Relaxed surfaces of CsLa12Zn6Ge5AsO13 (P21/m)

Miller indices refer to the conventional cell with roughly a = 7.2 Å, b = 4.1 Å, c = 50.8 Å, beta = 92.7°. A slab's termination, or an adsorbate's site, needn't be the most stable one. Unless it was free, the lattice is the bulk crystal's, which may come from another functional.

A (011) slab (6 As, 6 Cs, 30 Ge, 72 La, 78 O and 36 Zn atoms), relaxed in r2SCAN with the first 104 atoms held:
228
Lattice="7.1668 0 0 -2.3506 50.8705 0 0 0 30.3454" pbc="T T F"
O 2.987 3.822 12.383
La 0.598 4.425 12.432
La 4.2 30.887 12.516
Zn 2.987 6.818 12.628
Ge 5.377 6.816 12.628
O 1.817 31.515 12.567
O 4.216 33.272 12.711
La 0.598 9.205 12.823
La 1.827 33.897 12.762
O 2.988 9.816 12.873
O 0.598 11.594 13.018
Ge -0.56 36.275 12.956
Zn 4.219 36.276 12.956
La 2.987 12.204 13.068
La 1.829 38.666 13.151
O 4.218 39.277 13.201
Zn 0.597 14.594 13.263
Ge 5.376 14.595 13.263
O 1.828 41.055 13.346
La 4.218 41.665 13.396
La 2.989 16.974 13.457
O 0.6 17.599 13.508
Ge -0.561 44.055 13.591
Zn 1.829 44.052 13.591
O 2.999 19.356 13.652
La 0.616 19.984 13.703
La 4.218 46.446 13.787
O 1.829 47.049 13.836
As 5.363 22.291 13.891
Zn 2.944 22.43 13.903
O 4.218 48.827 13.981
La 1.828 49.408 14.029
Cs 0.581 25.37 14.143
O -0.557 50.785 14.141
La 6.57 1.293 14.254
O 4.181 1.877 14.301
O 6.571 3.652 14.446
Ge 2.998 28.35 14.386
Zn 5.358 28.296 14.382
La 4.182 4.258 14.496
La 0.652 30.724 14.58
O 5.425 31.32 14.629
Ge 1.793 6.648 14.691
Zn 6.571 6.65 14.691
O 0.638 33.11 14.775
La 5.415 33.709 14.824
La 4.182 9.037 14.886
O 6.571 9.647 14.936
Zn 0.634 36.11 15.02
Ge 3.025 36.11 15.02
O 4.182 11.427 15.081
La 6.571 12.036 15.131
La -1.755 38.498 15.215
Ge 1.791 14.424 15.326
Zn 4.182 14.423 15.326
O 0.635 39.107 15.264
O -1.755 40.887 15.41
La -0.598 16.825 15.522
La 0.634 41.496 15.459
O 4.179 17.424 15.571
O -0.608 19.213 15.717
Zn -1.755 43.884 15.654
Ge 3.023 43.886 15.655
La 4.164 19.809 15.766
La 0.635 46.275 15.85
O -1.755 46.881 15.899
Zn -0.542 22.237 15.964
Ge 1.819 22.184 15.959
O 0.635 48.656 16.044
La -1.754 49.24 16.092
Cs 4.235 25.164 16.203
O 3.023 50.619 16.204
La 2.989 1.125 16.317
O 0.598 1.706 16.364
Zn 1.872 28.103 16.443
O 2.987 3.485 16.509
As -0.547 28.242 16.454
La 0.598 4.088 16.559
La 4.2 30.55 16.643
O 1.817 31.178 16.694
Zn 2.987 6.481 16.754
Ge 5.377 6.479 16.754
O 4.216 32.935 16.837
La 0.598 8.868 16.949
La 1.827 33.56 16.888
O 2.988 9.479 16.999
O 0.598 11.257 17.144
Ge -0.56 35.938 17.083
Zn 4.219 35.939 17.083
La 2.987 11.868 17.194
La 1.829 38.329 17.278
O 4.218 38.94 17.328
Zn 0.597 14.257 17.389
Ge 5.376 14.259 17.389
O 1.828 40.718 17.473
La 4.218 41.328 17.523
La 2.989 16.637 17.583
O 0.6 17.262 17.634
Ge -0.561 43.718 17.718
Zn 1.829 43.715 17.718
O 2.999 19.019 17.778
La 0.616 19.647 17.829
La 4.218 46.109 17.913
O 1.829 46.712 17.962
As -0.758 29.006 7.925
Ge -0.19 36.643 8.442
Zn 1.464 28.772 8.463
La 4.154 31.225 8.591
O 1.945 31.86 8.726
La 1.913 34.137 8.801
O 4.127 33.506 8.86
Zn 4.687 36.604 8.904
Cs 0.875 25.373 9.103
Ge -0.968 44.469 9.058
La 1.895 39.047 9.201
O 4.108 39.656 9.356
La 4.136 41.948 9.437
O 1.918 41.322 9.482
Zn 1.331 44.386 9.509
La 4.089 46.961 9.786
O 1.88 47.491 10.016
O 4.023 49.272 9.986
Zn 5.485 28.517 10.085
Ge 3.07 28.635 10.178
La 1.728 49.763 10.233
O 4.318 2.105 10.286
Ge 2.157 6.964 10.287
La 6.56 1.534 10.459
La 4.252 4.413 10.495
La 0.629 31.053 10.471
O 1.828 0.156 10.598
O 6.451 3.823 10.626
O 5.416 31.626 10.556
Zn -0.162 6.979 10.687
O 0.647 33.474 10.69
La 5.426 34.038 10.7
Zn 0.551 36.45 10.772
Ge 3.044 36.454 10.787
La 4.243 9.41 10.935
Ge 1.445 14.785 10.934
O 6.459 9.995 11.071
La -1.749 38.844 11.088
O 4.301 11.699 11.219
La 6.513 12.297 11.166
O 0.64 39.415 11.18
Zn 3.76 14.748 11.32
O -1.765 41.257 11.326
La 0.62 41.835 11.337
Ge 2.985 44.249 11.402
Zn -1.698 44.266 11.395
Ge 2.144 22.571 11.509
La -0.654 17.191 11.574
O 4.29 17.779 11.697
La 0.61 46.578 11.734
O -1.819 47.198 11.749
La 4.245 20.062 11.801
Cs 4.385 25.472 11.795
O -0.728 19.475 11.861
La -1.737 49.569 12.013
O 5.346 0.091 12.144
Zn -0.092 22.614 12.133
O 0.634 48.924 12.058
La 2.948 1.444 12.259
Zn 1.868 28.356 12.25
As -0.56 28.542 12.291
O 0.564 2.043 12.352
O 4.252 48.491 17.993
As 5.377 21.992 18.054
Zn 2.948 22.178 18.095
La 1.868 49.089 18.086
Zn 4.908 27.919 18.212
O -0.53 50.442 18.201
La 6.553 0.965 18.332
O 4.182 1.609 18.287
La 0.571 30.471 18.545
O 5.544 31.059 18.485
O 6.635 3.335 18.597
La 4.206 3.955 18.611
Cs 0.431 25.061 18.551
O 0.526 32.755 18.648
Ge 2.673 27.963 18.836
La 5.47 33.343 18.771
Ge 1.832 6.285 18.944
Zn 6.515 6.268 18.95
La 4.196 8.699 19.008
O 6.581 9.276 19.019
Zn 1.056 35.785 19.025
O 0.515 38.834 19.126
O 4.177 11.119 19.166
La -1.697 38.237 19.179
La 6.565 11.689 19.257
O -1.642 40.538 19.275
Ge 3.372 35.749 19.411
La 0.573 41.124 19.411
Ge 1.773 14.08 19.559
Zn 4.265 14.083 19.573
La -0.61 16.496 19.646
O 4.169 17.06 19.656
Zn 4.978 43.555 19.658
O -1.635 46.711 19.719
O 2.988 50.378 19.748
O -0.6 18.907 19.79
La 4.187 19.48 19.875
La 0.564 46.121 19.85
La -1.744 49 19.886
La 3.089 0.771 20.112
Ge 2.66 43.569 20.058
O 0.498 48.429 20.06
Ge 1.746 21.899 20.168
O 2.936 3.042 20.33
Zn -0.669 22.017 20.26
O 0.794 1.262 20.359
La 0.727 3.573 20.56
Zn 3.486 6.148 20.837
La 0.68 8.586 20.909
O 2.898 9.212 20.863
O 0.708 10.878 20.99
La 2.921 11.486 21.145
Cs 3.941 25.16 21.243
Ge 5.784 6.064 21.287
Zn 0.129 13.929 21.442
La 2.903 16.396 21.545
O 0.689 17.028 21.485
O 2.871 18.673 21.619
La 0.662 19.309 21.754
Ge 5.006 13.891 21.904
Zn 3.352 21.762 21.882
As 5.574 21.528 22.421

A (10-3) slab (4 As, 4 Cs, 20 Ge, 48 La, 52 O and 24 Zn atoms), relaxed in r2SCAN with the first 96 atoms held:
152
Lattice="4.1401 0 0 0 54.1976 0 0 0 32.8625" pbc="T T F"
La 1.035 6.24 12.401
O 3.105 29.985 12.405
O 1.035 40.21 12.424
As 1.035 20.206 12.582
Zn 3.105 3.578 12.671
La 1.035 14.377 12.918
La 3.105 17.611 12.884
O 3.105 38.119 12.91
O 1.035 48.347 12.943
Ge 1.035 34.883 12.964
O 1.035 8.482 13.248
Ge 3.105 11.718 13.194
La 3.105 32.224 13.24
O 3.105 52.451 13.215
La 1.035 28.99 13.274
Zn 1.035 43.023 13.487
As 3.105 26.394 13.576
O 3.105 6.391 13.734
Ge 1.035 3.154 13.788
O 1.035 16.616 13.753
La 3.105 40.361 13.757
La 3.105 0.489 14.059
O 1.035 31.223 14.134
La 1.035 51.483 14.124
Zn 1.035 11.298 14.312
O 1.035 45.836 14.55
La 3.105 8.633 14.581
Cs 3.105 22.662 14.715
Zn 1.035 25.841 14.716
O 3.105 49.765 14.753
Zn 1.035 19.482 14.895
La 3.105 36.702 14.929
O 1.035 53.697 14.961
Zn 1.035 34.039 15.201
O 1.035 14.119 15.374
La 1.035 48.051 15.384
La 3.105 44.848 15.452
O 1.035 28.703 15.726
Ge 1.035 42.181 15.722
La 3.105 4.975 15.753
O 3.105 38.944 15.777
Ge 3.105 19.011 15.92
Zn 1.035 2.312 16.024
La 1.035 16.363 16.205
La 3.105 13.127 16.281
Ge 3.105 33.613 16.317
O 1.035 36.851 16.262
O 3.105 47.083 16.296
Ge 1.035 10.456 16.546
O 3.105 7.217 16.6
La 1.035 30.941 16.582
O 1.035 51.183 16.566
La 3.105 27.705 16.657
Zn 3.105 41.757 16.839
Ge 1.035 25.057 16.943
Ge 3.105 1.888 17.14
O 1.035 5.125 17.086
O 3.105 15.365 17.137
La 1.035 39.094 17.11
La 1.035 53.419 17.41
O 3.105 29.949 17.488
La 3.105 50.215 17.478
Zn 3.105 10.03 17.662
La 1.035 7.367 17.934
O 3.105 44.569 17.901
Zn 3.105 24.586 17.968
Zn 3.105 18.228 18.147
Cs 1.035 21.407 18.147
O 1.035 48.501 18.11
La 1.035 35.435 18.282
O 3.105 52.43 18.313
Zn 3.105 32.77 18.551
O 3.105 12.845 18.729
La 3.105 46.784 18.739
La 1.035 43.58 18.804
La 1.035 3.708 19.105
O 3.105 27.453 19.109
O 1.035 37.678 19.129
Ge 3.105 40.915 19.075
As 1.035 17.674 19.287
Zn 3.105 1.045 19.376
La 1.035 11.844 19.623
La 3.105 15.079 19.588
O 3.105 35.586 19.615
O 1.035 45.815 19.648
Ge 1.035 32.35 19.668
Ge 3.105 9.186 19.899
La 3.105 29.692 19.944
O 3.105 49.919 19.92
O 1.035 5.95 19.952
La 1.035 26.457 19.979
Zn 1.035 40.491 20.191
As 3.105 23.862 20.28
O 3.105 3.858 20.439
O 1.035 14.084 20.458
La 3.105 37.828 20.462
Zn 1.035 21.989 8.369
O 1.035 16.614 9.003
Ge 3.105 21.319 8.989
Zn 1.035 4.817 9.163
La 3.105 7.362 9.246
La 3.105 15.608 9.623
La 1.035 18.748 9.634
Ge 1.035 13.046 9.835
O 3.105 9.353 10.208
O 1.035 53.678 10.167
Ge 3.105 4.309 10.297
O 1.035 7.469 10.367
O 3.105 17.929 10.508
La 1.035 1.611 10.797
Zn 3.105 12.474 10.831
La 3.105 52.652 10.928
Cs 1.035 24.483 11.063
La 1.035 9.881 11.187
Zn 3.105 20.856 11.391
O 3.105 47.088 11.46
O 3.105 0.759 11.693
Zn 3.105 35.479 11.705
La 1.035 38.076 11.729
O 1.035 50.973 11.669
O 3.105 15.399 12.045
La 1.035 46.093 12.088
La 3.105 49.206 12.223
Ge 3.105 43.57 12.419
Ge 1.035 0.498 20.443
La 1.035 49.06 20.64
O 1.035 28.67 20.817
La 3.105 52.173 20.774
La 3.105 5.993 21.134
Zn 1.035 8.59 21.158
O 1.035 43.31 21.169
O 3.105 47.294 21.194
O 1.035 51.178 21.402
Zn 1.035 23.212 21.471
La 3.105 34.188 21.675
Cs 3.105 19.586 21.8
La 1.035 45.614 21.935
Zn 1.035 31.594 22.031
La 3.105 42.457 22.066
O 1.035 26.14 22.355
O 3.105 36.6 22.496
Ge 1.035 39.76 22.566
O 1.035 34.716 22.654
O 3.105 44.588 22.696
Ge 3.105 31.023 23.027
La 3.105 25.32 23.229
La 1.035 28.461 23.24
La 1.035 36.706 23.617
Zn 3.105 39.252 23.699
Ge 1.035 22.75 23.873
O 3.105 27.454 23.859
Zn 3.105 22.08 24.494
